Relaxed surfaces of GaTa2 (P42/mnm)

Miller indices refer to the conventional cell with roughly a = 9.8 Å, c = 5.2 Å. A slab's termination, or an adsorbate's site, needn't be the most stable one. Unless it was free, the lattice is the bulk crystal's, which may come from another functional.

A (110) slab (20 Ga and 40 Ta atoms), relaxed in r2SCAN with the first 22 atoms held:
60
Lattice="5.1665 0 0 0 13.9337 0 0 0 27.4602" pbc="T T F"
Ta 0 6.967 11.623
Ga 0 2.304 11.67
Ga 0 11.63 11.67
Ga 0 0 13.043
Ta 2.583 1.42 13.043
Ta 1.284 4.438 13.043
Ta 3.883 4.438 13.043
Ga 2.583 6.967 13.043
Ta 1.284 9.496 13.043
Ta 3.883 9.496 13.043
Ta 2.583 12.514 13.043
Ga 0 2.304 14.417
Ga 0 11.63 14.417
Ta 0 6.967 14.463
Ga 2.583 5.593 15.348
Ga 2.583 8.34 15.348
Ta 2.583 2.83 15.375
Ta 2.583 11.103 15.375
Ta 1.299 0 15.573
Ta 3.867 0 15.573
Ta 0 4.635 15.874
Ta 0 9.298 15.874
Ga 0 4.808 7.523
Ga 0 9.126 7.523
Ta 0 0 7.859
Ga 2.583 1.383 8.271
Ga 2.583 12.55 8.271
Ta 2.583 4.239 8.362
Ta 2.583 9.695 8.362
Ta 1.281 6.967 8.703
Ta 3.886 6.967 8.703
Ta 0 2.355 8.897
Ta 0 11.579 8.897
Ta 0 4.622 10.225
Ta 0 9.312 10.225
Ta 1.305 0 10.497
Ta 3.862 0 10.497
Ta 2.583 2.835 10.665
Ta 2.583 11.099 10.665
Ga 2.583 5.576 10.762
Ga 2.583 8.358 10.762
Ta 0 2.305 17.215
Ta 0 11.628 17.215
Ta 1.295 6.967 17.528
Ta 3.871 6.967 17.528
Ga 2.583 1.312 17.673
Ta 2.583 4.096 17.706
Ta 2.583 9.837 17.706
Ga 2.583 12.622 17.673
Ga 0 4.729 18.723
Ga 0 9.205 18.723
Ta 0 0 18.837
Ta 1.307 2.508 19.808
Ta 3.859 2.508 19.808
Ta 1.307 11.426 19.808
Ta 3.859 11.426 19.808
Ta 2.583 5.575 19.862
Ta 2.583 8.359 19.862
Ga 2.583 0 20.144
Ga 0 6.967 20.206

A (311) slab (40 Ga and 80 Ta atoms), relaxed in r2SCAN with the first 46 atoms held:
120
Lattice="11.125 0 0 3.9271 16.8966 0 0 0 25.4057" pbc="T T F"
Ta 7.401 10.344 10.742
Ta 13.54 10.749 10.697
Ta 8.509 5.626 10.793
Ga 6.507 13.264 10.873
Ta 10.564 15.763 11.039
Ga 12.07 13.104 11.096
Ta 10.759 1.413 11.197
Ta 5.578 15.85 11.437
Ta 9.278 12.779 11.524
Ga 4.023 0.324 11.66
Ga 11.793 8.876 11.734
Ga 6.326 1.689 11.829
Ta 13.633 15.435 11.77
Ta 2.947 4.84 11.889
Ga 4.787 11.399 11.925
Ga 8.629 3.054 11.999
Ta 7.302 7.496 12.135
Ta 11.002 4.425 12.222
Ta 1.894 1.965 12.462
Ta 6.016 4.512 12.62
Ga 4.51 7.171 12.563
Ga 10.072 7.011 12.786
Ta 9.179 9.931 12.917
Ta 8.071 14.649 12.866
Ta 3.04 9.526 12.962
Ta 8.514 0.386 13.096
Ta 11.522 11.309 13.104
Ta 1.74 6.709 13.231
Ga 7.09 11.996 13.163
Ta 13.783 12.683 13.222
Ta 5.001 14.061 13.41
Ta 11.141 14.466 13.365
Ga 0.181 0.085 13.541
Ta 6.11 9.344 13.461
Ta 4.237 2.583 13.707
Ga 9.671 16.821 13.764
Ta 8.359 5.13 13.865
Ta 10.377 2.67 14.105
Ta 6.878 16.496 14.192
Ga 1.624 4.041 14.328
Ta 7.307 2.256 14.438
Ga 9.393 12.593 14.402
Ga 3.927 5.406 14.497
Ta 11.672 8.557 14.557
Ga 13.513 15.116 14.593
Ga 6.23 6.771 14.667
Ga 7.666 16.655 7.55
Ga 11.733 4.548 7.723
Ta 1.964 7.103 7.671
Ta 7.68 2.358 7.752
Ta 2.903 2.56 7.839
Ta 5.223 3.982 7.931
Ta 6.148 9.656 7.879
Ta 7.42 5.25 8.055
Ta 4.822 7.079 8.051
Ta 10.408 15.983 8.129
Ta 9.901 6.621 8.237
Ga 3.306 9.529 8.189
Ga 8.966 9.634 8.205
Ta 11.06 1.792 8.273
Ta 12.997 12.047 8.608
Ta 5.832 14.518 8.593
Ta 7.821 12.215 8.761
Ta 11.741 8.922 8.891
Ga 10.343 13.43 9.004
Ta 5.445 1.196 9.124
Ga 3.007 5.126 9.114
Ta 5.029 11.594 9.13
Ga 12.688 14.849 9.09
Ga 7.273 7.696 9.293
Ta 9.636 3.703 9.366
Ga 14.883 16.216 9.365
Ta 2.223 0.77 9.559
Ta 8.194 15.111 9.735
Ta 8.442 0.732 9.763
Ga 6.868 3.498 10.037
Ga 1.288 3.352 10.141
Ta 10.533 10.934 10.188
Ta 5.423 5.842 10.293
Ta 11.547 6.208 10.265
Ta 2.797 7.6 10.364
Ta 3.692 13.539 10.352
Ta 4.087 2.971 10.537
Ga 9.479 8.319 10.528
Ta 5.081 8.966 10.485
Ta 4.924 11.236 14.828
Ta 8.612 8.104 14.989
Ta 10.633 5.643 15.157
Ga 13.277 10.815 15.192
Ta 3.66 8.179 15.282
Ga 7.745 10.696 15.302
Ta 1.735 1.496 15.584
Ta 11.839 13.213 15.575
Ta 6.711 13.592 15.599
Ta 6.054 4.154 15.75
Ta 9.126 14.988 15.763
Ta 11.432 16.395 15.886
Ta 9.841 0.875 16.031
Ta 10.508 10.497 15.958
Ta 4.824 1.208 16.065
Ga 4.693 15.668 16.056
Ta 1.843 6.275 16.246
Ta 3.621 13.063 16.172
Ga 8.86 3.708 16.264
Ta 6.126 8.831 16.483
Ga 3.314 3.654 16.567
Ta 11.549 3.529 16.676
Ta 7.78 6.314 16.791
Ga 7.093 16.19 16.921
Ta 4.872 6.249 16.973
Ga 10.456 7.639 17.03
Ga 7.263 1.863 17.137
Ga 12.695 9.04 17.179
Ta 8.994 12.393 17.179
Ga 3.748 10.42 17.326
Ta 13.298 14.968 17.322
Ta 6.297 11.495 17.412
Ta 8.424 9.635 17.636
Ta 12.378 11.952 17.684
Ga 10.787 14.314 17.887

A (221) slab (40 Ga and 80 Ta atoms), relaxed in r2SCAN with the first 41 atoms held:
120
Lattice="13.9337 0 0 6.9668 12.4622 0 0 0 26.5824" pbc="T T F"
Ga 11.63 7.8 11.542
Ga 16.238 7.8 11.542
Ta 6.967 7.774 11.58
Ta 13.934 6.076 11.774
Ga 6.967 10.709 11.847
Ta 12.514 10.709 11.847
Ta 15.354 10.709 11.847
Ta 6.967 2.88 11.92
Ta 13.934 1.183 12.114
Ga 4.663 1.157 12.152
Ga 9.271 1.157 12.152
Ta 9.496 11.787 12.573
Ta 18.371 11.787 12.573
Ta 4.635 6.985 12.75
Ta 9.298 6.985 12.75
Ta 4.136 3.834 12.802
Ta 9.797 3.834 12.802
Ga 12.56 3.819 12.825
Ga 15.307 3.819 12.825
Ta 13.934 8.231 13.227
Ga 6.967 0.389 13.291
Ta 6.967 5.009 13.356
Ta 11.602 6.255 13.833
Ta 16.265 6.255 13.833
Ga 5.593 9.421 13.757
Ga 8.34 9.421 13.757
Ta 11.103 9.406 13.78
Ta 16.764 9.406 13.78
Ta 2.529 1.454 14.009
Ta 11.404 1.454 14.009
Ga 11.63 12.083 14.43
Ga 16.238 12.083 14.43
Ta 6.967 12.057 14.469
Ta 5.547 2.531 14.735
Ta 8.387 2.531 14.735
Ga 13.934 2.531 14.735
Ta 13.934 10.36 14.662
Ta 6.967 7.164 14.809
Ga 4.663 5.441 15.041
Ga 9.271 5.441 15.041
Ta 13.934 5.467 15.002
Ga 13.934 4.58 7.607
Ta 6.967 11.821 7.666
Ta 2.577 0.819 8.04
Ta 11.356 0.819 8.04
Ga 5.687 0.978 8.059
Ga 8.247 0.978 8.059
Ta 9.363 10.445 8.212
Ta 18.504 10.445 8.212
Ta 4.513 5.081 8.445
Ta 9.421 5.081 8.445
Ga 2.192 3.601 8.593
Ga 11.742 3.601 8.593
Ga 6.967 6.561 8.694
Ta 6.967 3.56 8.799
Ta 13.934 1.744 8.952
Ta 13.934 10.977 9.037
Ta 12.571 6.433 9.095
Ta 15.296 6.433 9.095
Ga 11.655 9.28 9.234
Ga 16.213 9.28 9.234
Ta 6.967 9.395 9.318
Ta 4.463 7.428 9.664
Ta 9.471 7.428 9.664
Ta 11.077 12.027 9.837
Ta 16.79 12.027 9.837
Ta 4.67 2.761 9.856
Ta 9.264 2.761 9.856
Ga 8.319 12.044 10.071
Ga 19.548 12.044 10.071
Ta 13.934 3.908 10.38
Ga 13.934 8.594 10.404
Ta 6.967 0.555 10.534
Ta 11.059 5.148 10.837
Ta 16.809 5.148 10.837
Ta 2.316 1.986 10.907
Ta 11.618 1.986 10.907
Ga 5.648 5.185 10.905
Ga 8.286 5.185 10.905
Ta 9.496 9.629 11.076
Ta 18.371 9.629 11.076
Ta 2.531 3.613 15.499
Ta 11.403 3.613 15.499
Ta 9.849 8.088 15.741
Ga 12.617 8.054 15.679
Ga 15.25 8.054 15.679
Ta 18.018 8.088 15.741
Ta 9.288 11.258 15.675
Ta 18.58 11.258 15.675
Ta 6.967 0.217 16.054
Ga 6.967 4.667 16.191
Ta 6.967 9.275 16.289
Ga 1.362 1.203 16.504
Ga 12.572 1.203 16.504
Ta 4.117 1.216 16.742
Ta 9.816 1.216 16.742
Ta 11.642 10.481 16.712
Ta 16.225 10.481 16.712
Ta 11.436 5.805 16.914
Ta 16.432 5.805 16.914
Ta 13.934 3.844 17.267
Ga 4.688 3.974 17.35
Ga 9.246 3.974 17.35
Ta 6.967 2.266 17.532
Ta 5.587 6.875 17.457
Ta 8.347 6.875 17.457
Ta 6.967 11.525 17.593
Ta 13.934 9.694 17.796
Ga 13.934 6.697 17.88
Ga 9.124 9.625 18
Ga 18.744 9.625 18
Ta 11.445 8.166 18.13
Ta 16.422 8.166 18.13
Ta 2.403 2.796 18.363
Ta 11.531 2.796 18.363
Ga 12.647 12.258 18.519
Ga 15.22 12.258 18.519
Ta 9.553 12.387 18.521
Ta 18.315 12.387 18.521
Ta 13.934 1.407 18.899

A (101) slab (30 Ga and 60 Ta atoms), relaxed in r2SCAN with the first 30 atoms held:
90
Lattice="9.8526 0 0 0 11.125 0 0 0 28.0118" pbc="T T F"
Ta 9.5 0.367 12.026
Ta 5.279 5.929 12.026
Ta 1.789 2.611 12.298
Ga 2.6 5.381 12.313
Ta 3.138 8.174 12.298
Ga 2.326 10.944 12.313
Ga 0 4.799 12.618
Ga 4.926 10.361 12.618
Ta 6.715 1.424 12.938
Ga 7.252 4.216 12.924
Ta 8.064 6.986 12.938
Ga 7.527 9.778 12.924
Ta 4.573 3.668 13.211
Ta 0.353 9.231 13.211
Ga 9.195 2.496 13.826
Ga 5.584 8.058 13.826
Ta 3.922 1.325 14.44
Ta 1.004 6.888 14.44
Ta 1.789 3.818 14.6
Ta 3.138 9.381 14.6
Ta 1.276 0.748 14.742
Ta 3.65 6.311 14.742
Ta 8.576 0.123 15.07
Ta 6.203 5.686 15.07
Ta 6.715 2.616 15.213
Ta 8.064 8.178 15.213
Ta 8.848 5.109 15.372
Ta 5.93 10.672 15.372
Ga 4.268 3.938 15.986
Ga 0.658 9.501 15.986
Ga 2.578 2.906 7.736
Ta 5.197 3.587 7.716
Ga 2.348 8.468 7.736
Ta 9.582 9.149 7.716
Ta 1.853 0.035 7.859
Ta 3.074 5.597 7.859
Ga 0.047 2.415 8.016
Ga 4.879 7.977 8.016
Ga 7.238 1.806 8.315
Ga 7.541 7.368 8.315
Ta 8.119 4.447 8.386
Ta 6.66 10.009 8.386
Ta 4.582 1.289 8.736
Ta 0.344 6.852 8.736
Ga 9.185 0.177 9.276
Ga 5.594 5.74 9.276
Ta 0.987 4.475 9.728
Ta 3.94 10.038 9.728
Ta 1.786 1.386 10.033
Ta 3.14 6.949 10.033
Ta 3.647 3.923 10.162
Ta 1.279 9.486 10.162
Ta 6.209 3.311 10.483
Ta 8.57 8.874 10.483
Ta 6.723 0.206 10.61
Ta 8.056 5.769 10.61
Ta 8.869 2.691 10.754
Ta 5.91 8.254 10.754
Ga 4.276 1.562 11.441
Ga 0.65 7.125 11.441
Ta 9.506 2.797 16.624
Ta 5.273 8.359 16.624
Ga 2.335 2.195 16.856
Ga 2.591 7.758 16.856
Ta 1.802 5.006 16.975
Ta 3.124 10.568 16.975
Ga 4.916 1.601 17.169
Ga 0.01 7.163 17.169
Ga 7.512 0.996 17.43
Ga 7.267 6.559 17.43
Ta 6.713 3.801 17.585
Ta 8.066 9.363 17.585
Ta 0.354 0.509 17.741
Ta 4.572 6.071 17.741
Ga 9.208 4.925 18.533
Ga 5.571 10.487 18.533
Ta 3.941 3.755 18.949
Ta 0.985 9.318 18.949
Ta 1.312 3.084 19.241
Ta 3.614 8.646 19.241
Ta 3.108 0.85 19.262
Ta 1.818 6.413 19.262
Ta 8.527 2.401 19.529
Ta 6.252 7.964 19.529
Ta 5.998 1.992 19.73
Ta 8.781 7.555 19.73
Ta 6.657 5.149 19.835
Ta 8.122 10.711 19.835
Ga 0.699 0.626 20.466
Ga 4.228 6.189 20.466

A (310) slab (40 Ga and 80 Ta atoms), relaxed in r2SCAN with the first 48 atoms held:
120
Lattice="5.1665 0 0 0 31.1566 0 0 0 28.2584" pbc="T T F"
Ga 0 3.116 11.697
Ga 2.583 18.694 11.697
Ga 0 0.441 11.895
Ta 2.583 13.952 11.932
Ga 2.583 9.149 12.137
Ta 0 28.86 12.155
Ta 2.583 4.386 12.332
Ta 2.583 30.698 12.516
Ga 0 23.479 12.554
Ta 1.299 26.056 12.55
Ta 3.867 26.056 12.55
Ta 1.284 20.956 12.828
Ta 3.883 20.956 12.828
Ta 0 18.059 12.967
Ga 2.583 16.435 13.143
Ta 0 15.343 13.186
Ta 0 12.698 13.324
Ga 2.583 11.606 13.366
Ta 0 9.982 13.542
Ta 1.284 7.085 13.681
Ta 3.883 7.085 13.681
Ta 1.299 1.985 13.959
Ta 3.867 1.985 13.959
Ga 0 4.562 13.956
Ta 2.583 28.5 13.993
Ta 2.583 23.655 14.177
Ga 2.583 18.892 14.372
Ta 0 30.337 14.354
Ta 2.583 14.089 14.577
Ga 0 27.6 14.614
Ga 2.583 9.347 14.812
Ga 0 24.925 14.812
Ta 2.583 4.605 15.048
Ga 0 22.25 15.01
Ta 0 19.513 15.271
Ga 2.583 30.959 15.253
Ta 2.583 26.195 15.448
Ta 2.583 21.351 15.632
Ga 0 14.132 15.669
Ta 1.299 16.709 15.666
Ta 3.867 16.709 15.666
Ta 1.284 11.609 15.944
Ta 3.883 11.609 15.944
Ta 0 8.712 16.083
Ta 0 5.996 16.301
Ga 2.583 7.088 16.259
Ta 0 3.351 16.439
Ga 2.583 2.259 16.482
Ga 0 23.218 7.503
Ta 1.279 25.705 7.715
Ta 3.888 25.705 7.715
Ta 2.583 16.189 7.917
Ta 1.241 20.731 7.935
Ta 3.925 20.731 7.935
Ta 0 17.863 8.116
Ga 2.583 6.288 8.196
Ta 2.583 11.241 8.246
Ga 0 15.136 8.268
Ga 0 12.453 8.473
Ga 2.583 28.116 8.52
Ga 0 9.779 8.684
Ta 2.583 23.292 8.685
Ta 0 6.87 9.017
Ga 2.583 18.562 9
Ta 2.583 13.762 9.2
Ga 0 1.662 9.412
Ta 2.583 8.87 9.383
Ta 1.298 4.278 9.569
Ta 3.868 4.278 9.569
Ta 0 27.546 9.684
Ta 1.292 30.308 9.828
Ta 3.875 30.308 9.828
Ta 0 24.758 10.034
Ga 2.583 25.819 10.094
Ta 0 22.048 10.168
Ga 2.583 20.971 10.319
Ta 0 19.309 10.439
Ta 1.291 16.446 10.535
Ta 3.876 16.446 10.535
Ta 2.583 1.81 10.825
Ta 1.297 11.338 10.848
Ta 3.87 11.338 10.848
Ga 0 13.916 10.804
Ta 2.583 6.682 10.891
Ta 0 8.515 11.181
Ga 2.583 28.24 11.26
Ga 0 5.807 11.529
Ta 2.583 23.436 11.468
Ta 0 0.621 16.616
Ta 1.282 28.924 16.816
Ta 3.884 28.924 16.816
Ga 0 26.403 17.035
Ta 2.583 19.121 17.109
Ta 1.303 23.814 17.066
Ta 3.864 23.814 17.066
Ta 2.583 14.273 17.3
Ga 2.583 9.492 17.502
Ta 0 21 17.471
Ga 0 18.2 17.807
Ta 2.583 4.78 17.863
Ga 0 15.571 18.037
Ga 2.583 0.015 18.096
Ga 0 12.896 18.214
Ta 2.583 26.444 18.17
Ta 2.583 16.757 18.281
Ta 0 10.18 18.388
Ga 2.583 21.635 18.44
Ta 1.24 7.327 18.595
Ta 3.926 7.327 18.595
Ta 2.583 11.858 18.579
Ta 1.254 2.348 18.842
Ta 3.913 2.348 18.842
Ga 0 4.848 19.016
Ta 0 30.59 19.051
Ta 0 22.672 19.439
Ta 0 27.839 19.377
Ta 0 25.24 19.49
Ga 2.583 28.99 19.471
Ga 2.583 24.028 19.694
Ta 2.583 26.601 20.671

A (301) slab (40 Ga and 80 Ta atoms), relaxed in r2SCAN:
120
Lattice="9.8526 0 0 0 18.3659 0 0 0 26.582" pbc="T T F"
Ta 1.414 16.17 7.837
Ta 9.501 0.33 8.222
Ta 8.695 15.811 8.246
Ta 5.209 9.927 8.333
Ga 5.839 12.524 8.283
Ta 6.849 1.399 8.406
Ga 9.01 3.114 8.379
Ta 7.947 10.654 8.481
Ga 2.406 0.148 8.583
Ta 1.633 4.182 8.735
Ga 2.539 9.172 8.692
Ta 3.265 13.362 8.721
Ta 8.86 5.96 8.793
Ta 6.078 15.242 8.817
Ga 0.02 8.72 8.998
Ga 4.87 17.939 9.06
Ga 4.246 5.234 9.521
Ga 7.198 8.334 9.614
Ga 0.699 14.286 9.584
Ta 3.987 2.28 9.694
Ta 6.657 3.59 9.714
Ta 0.919 11.419 9.672
Ta 8.124 12.915 9.699
Ga 7.483 17.602 9.834
Ta 1.746 6.594 9.872
Ta 3.163 15.759 9.89
Ta 1.3 1.945 10.233
Ta 4.528 8.044 10.17
Ta 0.362 17.197 10.2
Ta 3.582 11.117 10.268
Ta 8.558 1.551 10.791
Ta 9.512 4.594 10.8
Ta 6.194 10.745 10.787
Ta 5.254 13.807 10.796
Ta 6.727 5.949 10.934
Ta 8.07 15.164 11.038
Ga 9.192 7.352 11.315
Ta 8.864 10.309 11.321
Ta 5.894 1.172 11.374
Ga 2.357 4.288 11.367
Ta 1.778 8.774 11.375
Ga 2.566 13.478 11.422
Ga 5.567 16.546 11.375
Ta 3.124 17.978 11.386
Ga 4.908 3.929 11.874
Ga 0.004 13.091 11.921
Ga 7.497 3.549 12.424
Ta 3.915 6.662 12.382
Ta 6.686 8.085 12.433
Ga 7.26 12.742 12.433
Ga 0.642 0.469 12.496
Ga 4.268 9.672 12.486
Ta 0.995 15.795 12.498
Ta 8.072 17.289 12.531
Ta 3.133 1.83 12.71
Ta 1.793 11.027 12.735
Ta 0.343 3.213 12.965
Ta 1.28 6.27 12.991
Ta 4.579 12.414 13.003
Ta 3.633 15.469 13.027
Ta 8.559 5.869 13.555
Ta 9.505 8.924 13.579
Ta 6.206 15.068 13.591
Ta 5.269 18.125 13.617
Ta 6.719 10.311 13.847
Ta 8.059 1.142 13.872
Ga 5.568 2.503 14.085
Ta 3.145 4.048 14.051
Ta 5.921 5.543 14.084
Ga 2.333 8.596 14.149
Ga 9.194 11.665 14.096
Ta 1.76 13.252 14.149
Ta 8.842 14.676 14.2
Ga 2.571 17.789 14.158
Ga 4.93 8.247 14.661
Ga 9.834 17.409 14.707
Ta 0.967 1.8 15.208
Ta 8.051 3.36 15.196
Ga 0.641 4.792 15.207
Ga 7.492 7.86 15.16
Ta 6.704 12.564 15.207
Ga 7.283 17.049 15.215
Ta 3.938 11.029 15.261
Ga 4.266 13.986 15.267
Ta 3.144 6.174 15.544
Ta 1.801 15.389 15.648
Ta 3.632 1.421 15.791
Ta 0.328 7.531 15.786
Ta 1.268 10.593 15.795
Ta 4.586 16.744 15.782
Ta 6.226 1.027 16.349
Ta 8.508 10.22 16.314
Ta 5.289 4.141 16.382
Ta 9.454 13.294 16.412
Ga 2.556 3.736 16.748
Ta 8.09 5.579 16.692
Ta 6.672 14.744 16.71
Ta 8.914 0.692 16.888
Ta 3.198 8.423 16.883
Ta 5.846 9.919 16.91
Ta 1.731 17.748 16.868
Ga 5.625 7.052 16.998
Ga 2.272 13.004 16.968
Ga 9.172 16.103 17.061
Ga 9.796 3.399 17.522
Ga 4.946 12.618 17.584
Ta 1.151 6.096 17.765
Ta 3.934 15.377 17.789
Ta 6.559 17.156 17.847
Ta 8.191 7.975 17.861
Ga 7.465 12.166 17.89
Ga 7.333 2.824 17.999
Ta 3.021 10.684 18.101
Ta 1.922 1.573 18.176
Ta 0.283 11.411 18.248
Ga 4.084 18.224 18.203
Ta 3.769 5.527 18.336
Ga 0.913 8.813 18.299
Ta 4.575 2.642 18.36
Ta 6.34 5.168 18.745

A (100) slab (20 Ga and 40 Ta atoms), relaxed in r2SCAN:
60
Lattice="5.1665 0 0 0 9.8526 0 0 0 34.3306" pbc="T T F"
Ga 2.583 4.219 7.428
Ta 1.321 1.902 8.179
Ta 3.845 1.902 8.179
Ta 0 4.44 8.448
Ta 2.583 8.939 8.914
Ga 0 7.235 8.996
Ta 2.583 6.222 9.353
Ga 0 9.791 9.631
Ta 2.583 3.653 10.127
Ga 0 2.592 10.502
Ta 2.583 0.973 10.829
Ta 0 5.282 11.004
Ta 1.299 8.061 11.533
Ta 3.868 8.061 11.533
Ga 2.583 5.593 12.08
Ga 0 0.636 12.366
Ta 1.284 3.141 12.932
Ta 3.883 3.141 12.932
Ta 2.583 0.348 13.45
Ta 0 5.93 13.664
Ga 2.583 7.522 14.031
Ta 0 8.569 14.355
Ga 2.583 4.929 14.697
Ta 0 1.274 15.06
Ga 2.583 2.326 15.371
Ta 0 3.927 15.699
Ta 2.583 9.487 15.983
Ta 1.285 6.714 16.481
Ta 3.882 6.714 16.481
Ga 0 9.194 17.032
Ga 2.583 4.268 17.299
Ta 1.299 1.788 17.85
Ta 3.868 1.788 17.85
Ta 0 4.561 18.348
Ta 2.583 8.853 18.632
Ga 0 7.252 18.959
Ta 2.583 6.2 19.27
Ga 0 0.002 19.633
Ta 2.583 3.643 19.976
Ga 0 2.596 20.3
Ta 2.583 1.004 20.666
Ta 0 5.274 20.881
Ta 1.299 8.067 21.399
Ta 3.867 8.067 21.399
Ga 2.583 5.562 21.965
Ga 0 0.667 22.251
Ta 1.284 3.135 22.798
Ta 3.882 3.135 22.798
Ta 2.583 0.355 23.327
Ta 0 5.899 23.502
Ga 2.583 7.518 23.829
Ta 0 8.58 24.204
Ga 2.583 4.865 24.7
Ta 0 1.296 24.977
Ga 2.583 2.309 25.335
Ta 0 4.012 25.417
Ta 2.583 9.366 25.883
Ta 1.262 6.829 26.151
Ta 3.904 6.829 26.151
Ga 0 9.146 26.902

A (211) slab (40 Ga and 80 Ta atoms), relaxed in r2SCAN with the first 50 atoms held:
120
Lattice="11.125 0 0 -4.7986 13.4468 0 0 0 28.9974" pbc="T T F"
Ta 4.139 0.537 11.84
Ta -3.148 9.852 11.895
Ta 5.439 3.351 12.135
Ta 4.908 9.38 12.139
Ta 5.96 12.311 12.148
Ta 0.453 3.757 12.171
Ga -0.775 11.151 12.385
Ta 8.509 3.073 12.588
Ta 2.797 5.07 12.628
Ga -1.635 5.732 12.822
Ga 1.528 12.455 12.822
Ta 5.057 6.394 13.017
Ta -0.655 8.391 13.057
Ga 8.629 0.313 13.259
Ta 2.947 2.085 13.506
Ta 7.401 7.707 13.474
Ta 2.415 8.113 13.51
Ta -2.904 12.6 13.497
Ta -0.123 1.612 13.75
Ta 3.715 10.927 13.805
Ta 6.016 1.619 14.157
Ga 0.668 6.072 14.155
Ga 6.507 10.543 14.181
Ta 7.302 4.64 14.274
Ga 0.945 10.342 14.368
Ga 4.51 4.236 14.629
Ta -1.847 9.938 14.723
Ga -1.053 4.035 14.816
Ga 4.787 8.506 14.842
Ta -0.561 12.959 14.84
Ta 1.74 3.651 15.192
Ta 5.578 12.966 15.247
Ta 8.359 1.978 15.501
Ta 3.04 6.465 15.487
Ta -1.946 6.871 15.524
Ta 2.508 12.493 15.491
Ga 1.624 0.818 15.738
Ta 6.11 6.187 15.94
Ta 0.397 8.184 15.981
Ga 3.927 2.123 16.175
Ga 7.09 8.846 16.175
Ta 2.658 9.508 16.369
Ta -3.054 11.505 16.41
Ga 6.23 3.427 16.612
Ta -0.505 2.267 16.849
Ta 5.001 10.821 16.826
Ta 0.547 5.198 16.859
Ta 0.016 11.227 16.863
Ta 8.602 4.726 17.103
Ta 6.114 0.594 17.158
Ga 0.567 13.281 7.588
Ga -1.062 11.421 8.205
Ta 1.774 10.82 8.615
Ta -0.877 7.08 8.703
Ta 7.69 0.444 8.911
Ta 7.647 6.139 8.893
Ta -2.916 8.998 8.901
Ta 2.987 0.635 9.034
Ga 1.638 8.071 9.045
Ga 0.589 2.614 9.334
Ta 5.243 1.997 9.384
Ta 6.245 13.275 9.359
Ga 3.92 9.395 9.471
Ta 1.733 5.16 9.737
Ta 7.473 3.278 9.798
Ga 6.135 10.607 9.925
Ta 4.919 5.045 10.114
Ta -0.575 9.516 10.108
Ta -1.239 4.671 10.183
Ta 0.648 12.423 10.205
Ta -2.595 11.998 10.386
Ta 6.161 7.727 10.496
Ta 3.623 11.943 10.686
Ga 3.038 2.985 10.787
Ta 9.677 1.456 10.852
Ga 3.336 7.252 10.989
Ga -2.233 7.453 10.97
Ta 0.573 6.803 11.329
Ga 6.89 1.135 11.378
Ga 1.327 0.98 11.486
Ga 7.199 5.398 11.55
Ta 1.828 9.851 11.494
Ga 8.943 0.163 17.537
Ta 3.608 4.742 17.505
Ga -1.715 9.18 17.526
Ga 3.355 0.003 17.715
Ta 4.914 7.763 17.68
Ga 2.149 7.31 17.953
Ga 7.727 7.122 18.098
Ta 1.842 2.603 18.222
Ga 2.463 11.637 18.156
Ta -4.213 13.071 18.187
Ta 8.024 2.581 18.61
Ta -0.617 6.807 18.603
Ta 4.808 2.266 18.8
Ta 0.721 9.572 18.826
Ta 6.733 9.869 18.836
Ta 5.947 5.115 18.873
Ga -0.704 3.946 19.006
Ta 3.667 9.355 19.328
Ta -2.022 11.272 19.301
Ga 1.565 5.198 19.515
Ta 0.294 12.623 19.699
Ta 10.401 1.246 19.754
Ga 4.818 11.883 19.765
Ga 3.764 6.54 20.019
Ta 7.437 0.464 20.126
Ta 8.291 5.381 20.147
Ta 2.511 0.884 20.208
Ta 6.276 7.575 20.31
Ta -2.033 8.372 20.26
Ta 3.576 3.664 20.544
Ta 1.129 7.884 20.699
Ta 2.214 11.016 20.805
Ga 6.482 3.223 20.864
Ga 0.894 3.047 21.115
Ta 9.181 3.001 21.216
Ta -0.522 5.819 21.253
Ga -0.363 10.253 21.271
Ga 4.906 1.311 21.425
